Relaxed structures: amorphous SiO2/HfO2 with an oxide layer of 75% Mg and 25% Cs

Each slab has the added oxide between SiO2 below and HfO2 above. Learned potentials melted, quenched and relaxed it. DFT then relaxed only its middle, for up to 12 steps.

A slab (Cs2Hf24Mg6O103Si24), relaxed in r2SCAN:
159
Lattice="10.5 0 0 0 10.5 0 0 0 29" pbc="T T F"
O 2.996 5.014 5.188
O 5.246 6.572 5.529
O 5.366 3.873 5.589
Si 4.455 5.193 5.891
O 7.318 8.254 6.124
O 0.257 4.085 6.153
O 7.016 1.911 6.328
Si 1.819 4.564 6.256
O 10.146 8.079 6.478
Si 5.887 7.631 6.614
O 3.101 0.407 6.709
Si 5.922 2.995 6.849
O 2.465 3.141 6.777
O 1.563 6.036 6.919
O 4.772 8.794 6.867
Si 8.675 8.676 6.961
O 8.685 10.321 7.01
O 2.119 8.527 7.295
Si 8.118 1.306 7.362
Si 0.922 7.451 7.358
Si 3.418 9.474 7.442
Si 3.167 1.871 7.457
O 9.255 2.443 7.473
O 4.248 5.209 7.549
O 4.739 2.2 7.605
Si 10.026 3.853 7.606
O 6.521 4.073 7.94
O 9.201 5.213 8.006
O 6.17 6.789 7.987
O 8.483 7.932 8.387
Si 5.619 5.339 8.459
O 7.323 1.287 8.776
O 0.644 3.569 8.76
O 2.486 1.594 8.913
Si 9.276 6.598 8.905
O 0.328 7.123 8.852
O 3.622 9.763 9.045
Si 2.591 0.247 9.89
O 5.192 5.58 9.982
Si 1.448 3.426 10.231
O 1.157 10.234 10.286
Si 6.935 1.293 10.357
O 9.039 6.008 10.384
O 5.619 2.253 10.5
O 3.076 3.363 10.548
O 6.58 10.293 10.905
O 1.171 4.868 10.978
Mg 10.186 0.65 11.13
O 3.415 0.877 11.149
O 8.27 1.868 11.084
O 0.445 2.484 11.111
Si 4.161 2.316 11.23
Mg 9.245 3.488 11.345
Si 4.879 6.41 11.364
O 5.513 7.909 11.409
O 3.265 6.395 11.697
Si 9.403 6.446 11.919
O 8.736 7.88 12.052
Si 5.889 9.369 12.078
Si 1.839 5.731 12.199
O 5.75 5.492 12.365
O 0.443 6.656 12.413
O 8.585 5.054 12.533
O 4.432 2.737 12.752
O 9.658 10.313 12.776
O 4.758 9.994 12.959
Si 8.786 9.065 13.184
Si 7.019 5.206 13.305
O 7.136 9.327 13.317
O 2.043 5.054 13.638
O 6.661 3.772 13.956
Cs 2.204 0.719 14.053
Si 5.188 2.964 14.197
O 7.323 6.474 14.164
O 9.188 8.415 14.63
Mg 5.653 10.22 14.665
O 5.605 1.603 14.894
O 4.151 3.852 15.043
O 2.654 8.325 15.064
Mg 0.722 8.094 15.244
O 5.294 8.24 15.182
Cs 8.584 1.811 15.424
Hf 2.525 4.886 15.58
Hf 7.316 7.873 15.557
Si 3.892 7.887 15.926
O 0.892 6.302 16.136
O 0.641 9.772 16.203
O 1.426 3.419 16.366
O 3.886 6.317 16.369
O 6.835 9.758 16.426
O 7.013 6.458 16.777
O 4.105 8.559 17.52
O 9.34 8.134 17.748
O 9.523 4.553 17.767
O 4.246 4.359 17.884
Hf 0.019 6.314 17.933
O 4.768 1.091 18.024
O 10.157 1.191 18.02
Hf 5.543 6.083 18.033
Hf 0.378 9.685 18.046
Hf 0.443 3.154 18.08
Hf 5.813 9.858 18.131
O 7.431 2.193 18.404
Mg 5.705 3.009 18.394
O 1.347 7.804 18.655
O 1.372 5.026 18.764
O 6.375 7.846 18.893
O 6.576 4.8 18.979
O 2.111 10.172 19.006
O 2.074 2.613 19.181
Hf 8.661 1.215 19.444
Hf 3.101 8.294 19.386
O 7.312 10.115 19.377
Hf 3.405 1.14 19.475
Hf 3.131 4.431 19.47
Mg 8.421 4.538 19.513
Hf 8.271 8.211 19.498
O 4.02 6.422 19.7
O 9.362 6.444 19.842
O 9.71 9.778 19.918
O 4.49 2.871 20.034
O 9.691 2.944 19.968
O 4.458 9.81 19.955
O 3.184 1.148 21.601
O 8.435 1.149 21.59
O 3.185 4.627 21.599
O 8.436 4.626 21.591
O 3.198 8.137 21.596
O 8.449 8.137 21.586
O 0.465 1.139 21.797
O 5.713 1.139 21.796
O 0.466 4.632 21.797
O 5.714 4.632 21.795
O 0.476 8.135 21.787
O 5.724 8.136 21.784
Hf 4.597 2.886 22.087
Hf 9.849 2.885 22.08
Hf 4.609 6.385 22.078
Hf 9.862 6.383 22.073
Hf 4.609 9.886 22.08
Hf 9.861 9.886 22.072
Hf 1.939 1.137 23.187
Hf 7.192 1.137 23.179
Hf 1.941 4.632 23.186
Hf 7.192 4.632 23.179
Hf 1.947 8.134 23.18
Hf 7.199 8.135 23.172
O 8.493 6.384 23.542
O 8.494 9.889 23.541
O 0.791 2.885 23.61
O 3.235 2.888 23.568
O 6.044 2.887 23.608
O 8.486 2.887 23.559
O 0.802 6.388 23.604
O 3.243 6.384 23.55
O 6.054 6.39 23.6
O 0.801 9.882 23.603
O 3.243 9.888 23.552
O 6.055 9.883 23.602

A slab (Cs2Hf24Mg6O103Si24), relaxed in r2SCAN:
159
Lattice="10.5 0 0 0 10.5 0 0 0 29" pbc="T T F"
O 10.183 8.895 5.293
O 0.717 1.18 5.517
O 10.373 3.712 5.642
O 9.416 6.224 5.565
O 7.665 4.291 5.914
O 4.187 0.811 6.011
Si 0.645 10.102 5.988
O 5.076 3.48 6.056
Si 9.2 7.764 6.059
O 7.568 8.087 6.113
O 2.205 9.547 6.144
O 2.51 2.918 6.193
Si 9.216 4.729 6.218
Si 0.905 2.618 6.319
O 4.89 8.663 6.466
Si 3.995 2.358 6.585
O 5.842 6.102 6.624
Si 6.223 4.49 6.662
Si 3.746 9.859 6.685
Si 6.169 7.696 6.922
O 10.27 10.38 7.322
O 9.73 7.758 7.594
O 9.373 4.705 7.848
O 0.59 2.769 7.939
O 4.166 2.169 8.206
O 6.368 3.982 8.19
Si 9.988 9.17 8.336
O 3.679 10.112 8.305
O 6.127 0.39 8.487
O 6.428 7.874 8.546
Si 10.389 3.931 8.861
Si 4.596 0.791 8.968
O 0.977 9.071 8.956
O 8.571 9.499 9.013
O 1.114 4.904 9.143
O 2.741 6.972 9.268
Si 7.454 0.144 9.458
O 8.307 1.519 9.524
Si 6.534 4.656 9.651
O 5.152 5.559 9.793
Si 6.056 6.958 9.836
O 7.435 6.03 10.012
Si 1.876 8.168 9.996
O 9.69 3.542 10.236
Si 1.888 5.842 10.156
O 4.448 0.932 10.55
Si 8.419 2.615 10.723
O 7.048 3.529 10.668
O 0.905 7.075 10.781
O 5.437 7.914 10.947
O 6.837 10.413 10.957
O 2.883 8.819 11.109
O 2.535 5.008 11.317
Si 5.523 0.528 11.76
Cs 1.587 1.943 11.807
Si 4.254 8.403 11.967
O 8.801 2.107 12.151
O 5.817 1.804 12.642
O 4.77 9.816 12.562
Mg 3.165 5.589 12.946
Cs 9.109 5.931 12.919
O 4.113 7.251 13.111
Mg 7.904 1.517 13.699
Mg 4.943 2.95 14.046
O 3.092 4.031 14.019
O 1.359 10.462 14.018
O 7.022 10.286 14.218
O 7.18 7.595 14.417
O 9.411 9.093 14.549
O 5.964 4.685 14.627
Mg 5.532 6.666 14.729
O 9.565 1.182 14.888
Si 7.795 8.979 14.865
Si 10.46 10.329 14.868
O 4.246 1.367 15.009
O 6.677 2.248 15.116
O 8.554 4.013 15.206
O 1.66 2.318 15.482
Si 2.446 3.765 15.5
Si 7.01 3.815 15.575
Hf 2.57 0.52 15.661
Hf 5.898 0.481 15.835
Mg 10.06 2.902 15.835
O 1.18 4.674 15.992
O 4.27 9.622 16.119
O 0.768 10.046 16.277
O 4.436 6.941 16.358
O 7.385 9.388 16.427
O 3.707 3.812 16.495
O 6.542 3.849 17.13
Si 4.132 8.334 17.137
O 2.536 0.85 17.745
O 6.47 0.936 17.733
O 9.755 3.488 17.743
Hf 4.663 4.97 17.841
O 2.612 8.436 17.798
Hf 0.779 4.867 18.029
O 6.383 6.06 18.02
O 9.714 6.093 17.973
O 9.751 8.847 18.026
O 9.759 0.83 18.074
O 2.705 5.674 18.127
Hf 8.138 10.09 18.243
Mg 8.03 4.832 18.278
Hf 0.959 9.944 18.339
O 5.064 8.508 18.465
O 4.542 3.321 19.091
O 1.233 3.28 19.284
Hf 2.859 1.969 19.437
Hf 6.248 2.096 19.446
Hf 9.741 2.292 19.418
O 7.902 3.261 19.543
Hf 2.575 7.156 19.492
Hf 6.285 7.281 19.521
Hf 9.654 7.407 19.475
O 7.823 8.596 19.523
O 1.019 8.499 19.767
O 1.084 0.782 19.946
O 7.943 0.775 19.941
O 0.926 6.005 19.915
O 4.472 6.189 19.906
O 4.524 0.903 19.988
O 8.04 6.093 20.006
O 2.746 1.979 21.599
O 6.245 1.977 21.599
O 9.752 1.981 21.601
O 2.744 7.229 21.597
O 6.249 7.226 21.595
O 9.756 7.231 21.598
O 2.743 4.702 21.796
O 6.245 4.699 21.792
O 9.746 4.702 21.792
O 6.246 9.949 21.793
O 2.747 9.952 21.799
O 9.748 9.952 21.797
Hf 0.997 0.567 22.085
Hf 4.495 0.565 22.084
Hf 7.995 0.564 22.084
Hf 0.995 5.819 22.081
Hf 4.493 5.814 22.078
Hf 7.994 5.814 22.08
Hf 2.742 3.229 23.184
Hf 6.243 3.228 23.184
Hf 9.745 3.231 23.184
Hf 2.746 8.478 23.184
Hf 6.246 8.475 23.182
Hf 9.749 8.48 23.186
O 0.996 1.937 23.557
O 4.494 1.932 23.557
O 7.991 1.932 23.555
O 0.992 4.379 23.611
O 4.494 4.373 23.605
O 7.994 4.375 23.607
O 0.996 7.185 23.558
O 4.497 7.18 23.551
O 7.997 7.182 23.551
O 0.998 9.627 23.614
O 4.498 9.622 23.609
O 7.994 9.624 23.61

A slab (Cs2Hf24Mg6O103Si24), relaxed in r2SCAN:
159
Lattice="10.5 0 0 0 10.5 0 0 0 29" pbc="T T F"
O 1.71 0.561 5.337
O 2.025 3.406 5.464
O 2.77 6.049 5.726
O 9.518 6.581 5.716
O 8.828 3.955 5.775
O 4.935 7.755 5.84
O 2.35 8.626 5.844
O 10.242 9.147 5.81
Si 1.447 2 6.057
O 10.325 1.927 6.18
Si 1.227 9.735 6.18
O 7.623 1.511 6.285
Si 3.375 7.465 6.295
Si 2.111 4.739 6.44
O 7.717 8.217 6.391
Si 9.323 7.994 6.499
Si 8.882 2.516 6.552
Si 9.522 5.212 6.559
Si 6.15 8.318 6.811
O 0.576 4.932 6.939
O 5.924 9.937 6.903
Si 6.875 0.625 7.451
O 2.175 1.933 7.515
O 3.033 4.495 7.736
O 1.116 10.161 7.769
O 8.635 5.38 7.927
O 3.365 7.484 7.92
O 9.944 7.774 8.005
O 8.842 2.826 8.15
O 5.944 7.46 8.191
O 8.086 10.448 8.296
O 5.98 1.523 8.443
Si 1.67 0.915 8.667
Si 8.258 4.146 8.902
Si 4.543 7.228 9.009
O 6.67 3.954 9.125
Si 3.289 4.397 9.299
O 3.026 0.34 9.383
Si 5.75 2.736 9.494
O 4.207 3.095 9.464
O 0.799 1.692 9.747
O 4.122 5.746 9.66
Si 10.187 8.029 9.69
Si 8.176 10.05 9.865
O 9.678 9.532 10.011
O 2.031 4.049 10.305
O 4.714 8.102 10.323
O 8.719 4.52 10.401
O 7.154 8.951 10.414
O 9.346 6.957 10.554
O 1.126 8.098 10.553
O 7.85 0.853 10.746
Si 3.519 0.447 10.916
Si 1.476 2.595 10.949
O 6.769 6.465 10.909
O 5.125 0.351 11.15
O 6.091 2.624 11.101
Si 8.283 5.892 11.22
Si 6.116 7.964 11.188
O 2.837 1.817 11.502
Si 6.488 1.138 11.582
O 2.975 9.679 11.715
Si 1.62 8.813 11.992
O 0.4 2.685 12.081
Cs 4.628 4.832 12.684
O 5.743 8.209 12.694
O 8.374 5.625 12.78
O 0.571 9.785 12.79
Cs 0.735 5.339 13.021
O 6.871 0.949 13.096
Mg 0.062 1.17 13.236
O 2.208 7.857 13.19
Mg 4.26 8.82 13.744
Si 7.325 1.539 14.543
Mg 7.661 5.01 14.463
O 7.024 3.119 14.606
Mg 1.388 9.081 14.591
O 8.949 1.312 14.736
O 1.159 1.981 14.701
O 3.185 10.171 14.675
O 5.877 5.419 15.35
O 6.325 0.753 15.541
Hf 2.829 1.343 15.645
O 5.118 8.407 15.588
O 3.859 3.043 15.662
O 1.135 5.158 15.923
O 8.911 5.192 15.924
O 10.338 7.556 15.948
O 0.626 10.235 15.946
Mg 5.717 3.493 16.032
Hf 10.376 1.713 16.26
Si 10.311 5.943 16.33
Mg 2.54 4.135 16.748
Hf 5.316 6.754 16.652
Hf 5.449 10.057 16.924
O 1.741 2.136 17.261
Hf 10.055 9.149 17.316
O 3.801 0.584 17.426
O 3.618 5.954 17.401
O 9.726 3.095 17.601
O 6.636 3.32 17.801
O 6.901 6.135 17.821
O 9.79 0.575 17.868
O 10.083 5.827 17.973
O 6.726 0.39 18.111
Hf 8.296 4.568 18.127
O 5.61 8.362 18.139
O 0.809 8.507 18.581
O 8.643 8.312 18.653
O 3.179 3.715 18.826
Hf 3.069 1.736 19.065
Hf 6.762 1.903 19.333
Hf 3.324 5.608 19.336
Hf 9.937 1.943 19.396
Hf 6.877 7.414 19.376
Hf 10.248 7.117 19.506
O 8.411 3.341 19.694
O 1.36 1.158 19.874
O 4.877 1.297 19.883
O 1.474 6.069 19.935
O 8.422 6.061 19.922
O 5.108 6.159 19.937
O 8.427 0.839 20.008
O 3.198 2.159 21.575
O 6.698 2.166 21.581
O 10.191 2.163 21.569
O 3.206 7.408 21.57
O 6.713 7.414 21.574
O 10.197 7.409 21.566
O 3.203 4.88 21.771
O 6.702 4.887 21.777
O 10.201 4.881 21.767
O 3.205 10.132 21.762
O 6.703 10.136 21.77
O 10.199 10.135 21.759
Hf 1.45 0.748 22.048
Hf 4.953 0.751 22.061
Hf 8.451 0.755 22.055
Hf 1.452 5.994 22.052
Hf 4.953 5.999 22.06
Hf 8.455 6.002 22.056
Hf 10.203 8.663 23.149
Hf 3.199 3.409 23.163
Hf 6.7 3.416 23.167
Hf 10.198 3.41 23.159
Hf 3.204 8.662 23.153
Hf 6.708 8.664 23.159
O 1.443 2.114 23.524
O 4.946 2.117 23.537
O 8.451 2.121 23.532
O 1.452 7.366 23.519
O 4.958 7.367 23.529
O 8.462 7.37 23.531
O 1.45 4.557 23.587
O 4.947 4.56 23.591
O 8.452 4.564 23.588
O 1.454 9.808 23.574
O 4.953 9.808 23.583
O 8.456 9.814 23.581

A slab (Cs2Hf24Mg6O103Si24), relaxed in r2SCAN:
159
Lattice="10.5 0 0 0 10.5 0 0 0 29" pbc="T T F"
O 8.546 9.016 5.463
O 9.991 1.163 5.66
O 8.214 6.169 5.692
O 1.482 3.083 6.088
O 9.409 3.753 6.105
Si 7.879 7.685 6.226
Si 9.007 10.452 6.214
O 6.736 4.058 6.288
O 7.59 0.715 6.431
Si 10.462 2.546 6.449
O 2.165 5.665 6.372
O 6.249 7.796 6.381
Si 8.198 4.75 6.535
O 4.088 3.887 6.709
O 3.49 7.952 6.675
Si 2.477 4.132 6.856
O 5.176 10.099 6.897
Si 4.969 8.501 7.119
Si 5.566 3.624 7.337
Si 2.273 7.023 7.27
O 0.841 7.789 7.319
Si 6.334 0.602 7.449
O 9.816 9.944 7.539
O 5.664 2.043 7.65
O 8.616 7.689 7.664
O 10.492 2.224 8.031
Si 10.016 8.405 8.04
O 8.33 4.993 8.152
O 2.137 4.033 8.441
O 5.89 4.426 8.736
O 4.992 8.235 8.708
O 6.987 0.029 8.815
O 2.608 6.528 8.795
Si 7.31 4.896 9.416
Si 1.899 5.223 9.515
Si 0.641 1.925 9.556
O 10.262 8.015 9.629
O 1.03 0.397 9.815
O 0.263 4.951 9.948
O 2.689 9.062 9.963
O 7.162 6.352 10.064
Si 4.266 8.713 10.074
O 9.848 2.373 10.409
Si 6.614 10.379 10.399
O 1.826 2.632 10.491
O 8.077 4.001 10.492
O 4.987 10.126 10.482
Si 9.75 3.952 10.764
O 2.815 5.014 10.788
O 7.178 8.908 10.784
Si 1.782 9.983 10.942
O 4.331 7.523 11.171
O 7.205 1.012 11.314
Si 7.409 7.411 11.253
Si 10.404 7.796 11.267
Si 2.62 3.595 11.559
O 0.581 9.212 11.726
O 4.123 3.082 11.805
O 8.914 7.44 11.825
Mg 7.724 2.688 11.993
O 2.732 0.099 12.126
O 0.718 6.659 12.086
O 9.635 3.965 12.358
O 6.434 6.964 12.468
Si 4.892 7.494 12.699
O 1.83 4 12.91
O 4.848 9.076 13.104
O 5.026 1.156 13.185
Si 4.948 2.794 13.195
O 6.434 3.466 13.191
Si 3.959 10.44 13.213
Hf 0.211 5.316 13.565
O 4.248 6.59 13.858
Mg 3.064 5.041 14.304
Cs 7.656 9.911 14.299
O 4.052 3.373 14.387
Mg 7.018 5.317 14.385
O 9.045 5.464 14.524
O 3.335 10.407 14.706
O 7.113 7.233 15.037
O 1.361 5.438 15.176
Cs 1.02 1.733 15.75
Mg 5.315 7.105 15.689
O 5.804 4.926 15.989
Mg 8.731 6.768 15.991
Si 4.22 10.404 16.117
O 5.074 1.303 16.184
Mg 4.561 3.302 16.239
O 5.25 9.153 16.185
O 2.871 3.955 17.21
O 10.36 7.025 17.202
O 3.016 10.17 17.228
O 10.457 3.749 17.293
O 0.005 10.103 17.331
O 7.765 10.392 17.439
O 7.766 3.419 17.535
Hf 1.194 5.244 17.496
O 2.481 7.027 17.507
O 5.283 6.968 17.647
O 7.734 6.845 17.678
Hf 6.703 1.643 17.818
Hf 1.084 8.586 17.861
Hf 6.399 5.115 17.987
O 5.284 3.118 18.111
Hf 6.339 8.777 18.095
O 5.466 0.234 18.563
Hf 9.284 3.465 18.955
Hf 9.232 10.448 18.986
O 10.152 1.679 19.14
Hf 3.584 3.585 19.108
Hf 3.778 6.913 19.076
O 10.324 5.304 19.201
Hf 9.106 6.88 19.165
Hf 3.655 10.371 19.199
O 4.907 5.213 19.363
O 10.258 8.597 19.371
O 2.831 1.708 19.511
O 2.36 5.206 19.483
O 4.866 8.605 19.452
O 2.361 8.749 19.52
O 7.639 1.641 19.55
O 7.754 5.149 19.583
O 7.709 8.711 19.567
O 3.615 3.439 21.231
O 8.866 3.441 21.238
O 3.617 6.938 21.229
O 8.868 6.936 21.236
O 3.617 10.435 21.229
O 8.869 10.438 21.238
O 1.087 3.442 21.426
O 6.34 3.444 21.429
O 1.09 6.941 21.428
O 6.342 6.944 21.431
O 1.089 10.443 21.429
O 6.341 10.445 21.428
Hf 2.203 1.693 21.713
Hf 7.455 1.693 21.721
Hf 2.204 5.192 21.714
Hf 7.456 5.193 21.723
Hf 2.205 8.692 21.714
Hf 7.457 8.693 21.722
Hf 4.868 3.442 22.815
Hf 10.121 3.442 22.82
Hf 4.868 6.942 22.816
Hf 10.12 6.941 22.82
Hf 4.868 10.441 22.814
Hf 10.121 10.442 22.821
O 0.766 1.693 23.242
O 3.573 1.69 23.184
O 6.014 1.692 23.242
O 8.825 1.693 23.194
O 0.768 5.191 23.241
O 3.575 5.193 23.186
O 6.015 5.192 23.243
O 8.826 5.194 23.196
O 0.767 8.693 23.241
O 3.575 8.69 23.187
O 6.015 8.694 23.242
O 8.827 8.689 23.195

A slab (Cs2Hf24Mg6O103Si24), relaxed in r2SCAN:
159
Lattice="10.5 0 0 0 10.5 0 0 0 29" pbc="T T F"
O 1.194 2.421 5.323
O 9.444 0.815 5.682
O 3.773 2.955 5.748
O 1.853 4.984 5.705
O 1.628 7.661 5.8
Si 2.246 3.444 6.04
O 3.962 6.274 6.027
O 5.391 8.342 5.957
O 7.312 9.922 5.981
O 5.031 0.62 6.097
Si 0.433 1.247 6.144
O 1.341 10.381 6.101
O 9.752 8.802 6.271
Si 2.404 6.354 6.395
O 6.418 5.698 6.527
Si 0.856 8.887 6.539
Si 8.786 10.09 6.534
Si 5.823 9.786 6.57
Si 4.861 2.137 6.655
O 6.269 3.005 6.667
Si 5.295 6.881 6.67
Si 6.443 4.4 7.52
O 0.125 1.775 7.648
O 2.088 3.343 7.639
O 2.34 6.485 8.024
O 1.108 8.76 8.136
O 8.699 10.322 8.149
O 4.353 1.982 8.206
O 5.719 9.681 8.199
O 5.27 7.155 8.272
O 5.158 4.375 8.515
Si 0.986 2.712 8.628
O 7.704 4.504 8.551
Si 1.553 7.498 9.038
Si 5.941 8.342 9.128
O 0.121 3.906 9.275
Si 4.574 3.117 9.356
O 7.525 8.322 9.465
Si 8.365 9.736 9.61
O 1.647 1.707 9.721
O 0.487 6.595 9.822
O 2.658 8.158 9.956
O 3.357 3.807 10.18
Si 7.706 4.478 10.277
O 5.472 2.289 10.42
Si 0.114 5.106 10.36
O 7.431 0.28 10.463
O 5.176 8.7 10.506
O 9.701 9.408 10.461
O 7.942 2.889 10.7
O 9.077 5.211 10.81
Si 3.64 8.903 10.943
Si 6.858 1.737 11.074
O 6.475 5.088 11.112
O 3.156 10.452 11.129
Si 1.993 1.105 11.174
O 1.202 4.646 11.491
Si 2.657 3.915 11.641
O 0.65 0.573 11.872
Si 10.25 9.718 11.976
O 2.458 2.35 12.121
O 3.54 8.003 12.276
O 0.801 8.549 12.438
O 6.638 1.358 12.608
Mg 5.351 5.471 12.657
O 3.55 4.634 12.758
Mg 7.197 10.01 12.806
O 9.084 9.881 13.016
Si 2.216 8.165 13.204
O 1.803 6.771 13.832
O 6.529 8.487 13.774
Cs 9.613 2.452 14.086
O 2.671 9.378 14.172
Mg 10.47 7.203 14.521
Cs 4.213 1.913 14.558
Mg 2.852 5.377 14.621
O 9.79 5.39 14.677
O 5.089 5.561 14.676
Si 7.11 8.489 15.253
O 8.53 7.674 15.442
O 7.033 10.03 15.833
O 2.046 4.273 16.035
O 3.6 7.169 16.041
O 1.034 8.023 16.043
O 7.584 3.929 16.126
Hf 8.582 5.658 16.116
Si 4.987 6.381 16.054
Hf 2.77 9.073 16.11
O 6.184 7.501 16.303
O 1.946 0.379 16.399
O 4.532 9.793 17.349
O 4.963 5.408 17.417
Hf 6.397 0.413 17.513
O 10.151 5.71 17.508
O 5.211 2.249 17.626
Hf 1.205 4.219 17.74
O 0.274 2.304 17.793
O 10.127 9.316 17.846
Hf 6.706 3.832 17.913
O 7.463 5.774 17.923
Hf 0.733 7.47 17.943
O 7.792 1.791 18.037
Hf 0.995 0.372 18.078
O 2.222 8.887 18.298
Mg 6.583 7.484 18.407
O 2.136 6.089 18.48
O 7.167 9.467 18.535
O 2.817 3.734 18.884
O 2.663 0.736 19.242
Hf 3.909 5.583 19.206
Hf 3.917 9.461 19.237
Hf 4.067 2.241 19.297
Hf 9.32 2.452 19.327
O 7.923 3.867 19.489
Mg 8.794 5.684 19.52
O 4.798 7.517 19.478
Hf 8.922 9.067 19.46
O 5.243 0.509 19.727
O 5.211 4.022 19.739
O 10.148 0.545 19.793
O 0.03 4.034 19.753
O 7.918 7.446 19.799
O 10.485 7.626 19.805
O 4.024 2.285 21.432
O 9.274 2.286 21.43
O 4.023 5.788 21.43
O 9.273 5.788 21.429
O 4.023 9.285 21.429
O 9.273 9.288 21.428
O 1.302 2.279 21.626
O 6.551 2.28 21.627
O 1.301 5.778 21.626
O 6.552 5.778 21.628
O 1.301 9.279 21.626
O 6.551 9.279 21.625
Hf 0.188 0.529 21.915
Hf 5.438 0.528 21.914
Hf 0.189 4.029 21.914
Hf 5.439 4.03 21.915
Hf 0.189 7.529 21.912
Hf 5.439 7.529 21.914
Hf 2.774 2.278 23.016
Hf 8.025 2.28 23.016
Hf 2.774 5.778 23.015
Hf 8.025 5.779 23.014
Hf 2.775 9.277 23.014
Hf 8.024 9.279 23.015
O 1.629 0.528 23.44
O 4.07 0.531 23.386
O 6.879 0.529 23.439
O 9.32 0.534 23.388
O 1.628 4.028 23.441
O 4.069 4.033 23.387
O 6.879 4.029 23.443
O 9.32 4.034 23.384
O 1.629 7.528 23.438
O 4.07 7.534 23.387
O 6.88 7.529 23.44
O 9.32 7.534 23.385

A slab (Cs2Hf24Mg6O103Si24), relaxed in r2SCAN:
159
Lattice="10.5 0 0 0 10.5 0 0 0 29" pbc="T T F"
O 4.05 3.231 5.394
O 6.595 4.036 5.467
O 1.349 4.02 5.647
O 7.47 6.649 5.657
O 6.12 1.372 5.804
O 5.039 7.69 5.812
O 3.249 5.728 5.877
Si 5.555 2.891 5.979
O 6.96 9.418 6.014
Si 2.902 4.169 6.127
O 9.084 4.483 6.066
Si 7.578 5.099 6.231
Si 6.583 7.89 6.294
O 8.576 0.774 6.486
Si 0.034 3.964 6.631
Si 3.808 7.034 6.641
Si 7.029 0.372 6.74
O 2.605 8.134 6.751
O 0.008 2.388 7.019
O 0.534 10.145 6.983
Si 9.966 0.881 7.296
O 5.448 2.96 7.585
Si 1.488 8.949 7.637
O 2.979 3.756 7.718
O 0.316 5.029 7.823
O 6.995 5.216 7.767
O 6.71 7.757 7.918
O 4.504 6.445 8.015
O 0.514 7.755 8.193
O 6.599 0.377 8.365
Si 4.164 3.02 8.542
Si 6.077 6.374 8.485
O 2.411 9.719 8.723
O 9.461 0.794 8.825
Si 0.559 6.25 8.834
O 3.743 1.508 8.951
Si 7.914 0.472 9.454
O 9.509 6.482 9.639
Si 2.834 0.434 9.726
O 4.449 3.934 9.806
O 1.623 5.976 9.976
O 6.661 6.306 10.015
O 7.571 1.814 10.282
O 1.47 1.069 10.351
O 8.071 9.68 10.355
Si 8.19 5.864 10.46
O 8.254 4.303 10.603
Mg 3.339 5.141 10.662
Mg 9.31 8.386 10.794
O 3.724 10.321 10.934
O 9.931 2.53 11.3
Si 8.333 2.822 11.283
Si 0.751 1.706 11.672
Mg 1.184 6.718 11.808
O 8.527 6.732 11.833
O 0.431 8.504 11.874
O 3.106 6.629 12.049
O 1.842 2.62 12.418
Si 3.824 10.348 12.543
O 4.235 4.442 12.588
O 0.21 0.496 12.656
O 7.609 2.761 12.695
O 4.93 9.282 13.008
O 4.207 1.313 13.13
Mg 6.038 3.747 13.138
Si 0.85 9.548 13.062
O 0.667 5.545 13.192
O 2.441 9.791 13.173
Si 3.777 5.862 13.256
Si 7.879 6.601 13.377
O 7.003 7.968 13.431
O 6.991 5.323 13.487
Hf 3.155 2.818 13.907
Cs 7.974 0.298 13.997
Si 5.55 8.258 14.064
O 4.715 6.822 14.173
O 2.89 5.223 14.537
O 8.975 6.724 14.546
O 0.341 9.027 14.5
Si 1.17 5.111 14.606
O 1.058 3.516 14.947
O 4.978 3.489 14.912
O 5.725 8.888 15.522
O 2.945 1.859 15.642
Cs 8.289 3.99 15.833
O 0.772 6.001 15.893
Hf 9.982 7.823 15.865
O 8.516 9.129 16.21
Hf 4.599 5.164 16.279
Mg 4.723 2.079 16.48
O 6.211 6.293 16.526
Hf 1.366 2.604 16.794
O 10.13 1.577 16.973
Hf 6.922 8.102 16.956
O 2.816 4.237 17.137
O 3.624 6.713 17.372
O 5.342 3.689 17.457
O 8.751 7.085 17.521
O 0.853 7.813 17.601
O 7.356 0.788 17.784
O 0.421 4.088 17.901
Hf 1.739 5.852 17.915
O 1.96 0.956 17.979
O 4.603 0.836 18.099
Mg 1.544 9.521 18.209
Hf 9.218 0.786 18.53
O 5.748 8.711 18.52
Si 3.232 0.868 18.986
O 10.33 9.656 19.002
Hf 4.525 7.16 19.192
Hf 9.665 7.701 19.184
Hf 6.266 0.288 19.282
Hf 5.001 3.697 19.428
Hf 9.563 4.456 19.358
O 5.601 5.634 19.405
O 0.345 6.083 19.445
O 8.91 2.534 19.498
O 3 9.812 19.573
O 3.241 2.375 19.69
O 8.324 5.93 19.743
O 2.894 6.025 19.694
O 7.925 9.6 19.707
O 6.2 2.287 19.838
O 4.256 0.703 21.348
O 9.504 0.704 21.341
O 4.253 4.199 21.348
O 9.502 4.201 21.343
O 4.251 7.697 21.342
O 9.5 7.699 21.337
O 1.726 0.702 21.542
O 6.973 0.699 21.538
O 1.723 4.2 21.542
O 6.972 4.198 21.541
O 1.719 7.7 21.531
O 6.97 7.699 21.531
Hf 8.088 2.449 21.825
Hf 2.839 2.452 21.832
Hf 8.086 5.949 21.82
Hf 2.837 5.952 21.826
Hf 2.837 9.449 21.823
Hf 8.086 9.449 21.818
Hf 0.25 0.699 22.929
Hf 5.501 0.696 22.933
Hf 0.248 4.2 22.931
Hf 5.5 4.198 22.933
Hf 0.248 7.699 22.923
Hf 5.5 7.697 22.926
O 4.202 2.452 23.312
O 9.451 2.452 23.303
O 1.392 5.952 23.35
O 4.201 5.952 23.303
O 6.645 5.95 23.348
O 9.449 5.955 23.299
O 1.394 9.447 23.348
O 4.203 9.448 23.298
O 6.646 9.445 23.348
O 9.452 9.45 23.293
O 6.645 2.446 23.352
O 1.393 2.45 23.356
